ZnTa3B8 (P6/mmm)

ZnTa3B8 was modelled from MgTa3B8 (P6/mmm; itself a constructed crystal) by replacing Mg by Zn.

Method
PBEsol: plane-wave DFT (our DFT code), gave the structure
SevenNet-0: machine-learned potential, relaxed for itself
r2SCAN-L: meta-GGA DFT (VASP), relaxed for itself

Computing times, on virtual CPUs of a shared AMD EPYC server
Method | k-points | One run
PBEsol (our DFT code) | 13×13×3 | 16 s on 1 CPU
r2SCAN-L (VASP) | 13×13×3 | not given
r2SCAN (VASP) | 13×13×3 | not given
HSE06 (our DFT code) | 12×12×3 | 42 s on 6 CPUs
SevenNet-0 | n/a | under 1 s on 1 CPU
One run is the wall time to compute the 12-atom cell from scratch, at fixed geometry with those k-points, plus any analysis of its bands, orbitals and charges, which differs between methods.

A machine-learned potential finds that this structure, once disturbed, distorts and gains at least 33 meV per atom. PBEsol: This metal's shear constants change too much with the k-mesh or smearing to give. r2SCAN-L is an orbital-free form of r2SCAN, which takes the density's Laplacian in place of the kinetic energy density. The density of states is a broadened average over interpolated bands, and can be 20% or more from the value at the Fermi level itself.

Structure
The crystal is hexagonal (P6/mmm). Its primitive cell in fractional coordinates:
a, b, c = 3.06, 3.06, 13.543 Å; α, β, γ = 90°, 90°, 120°
B 0.3333 0.6667 0.1328
B 0.6667 0.3333 0.8672
B 0.6667 0.3333 0.1328
B 0.3333 0.6667 0.8672
B 0.3333 0.6667 0.3786
B 0.6667 0.3333 0.6214
B 0.6667 0.3333 0.3786
B 0.3333 0.6667 0.6214
Zn 0 0 0
Ta 0 0 0.5
Ta 0 0 0.2596
Ta 0 0 0.7404

Properties
Property | Method and value
Formation energy (eV/atom) | PBEsol gives −0.467, SevenNet-0 gives −0.480, r2SCAN-L gives −0.385
Volume per atom (Å³) | PBEsol gives 9.15, SevenNet-0 gives 9.25, r2SCAN-L gives 9.33
Density of states within 0.4 eV of E_F (states/eV per atom) | PBEsol gives 0.23, r2SCAN-L gives 0.25
Highest phonon at Γ (cm⁻¹) | PBEsol gives 841, SevenNet-0 gives 733

It has no band gap in PBEsol, and the states at the Fermi level are mainly Ta d and B p. It has none in HSE06 either.

Stability
At 0 K, PBEsol finds it unstable against strain.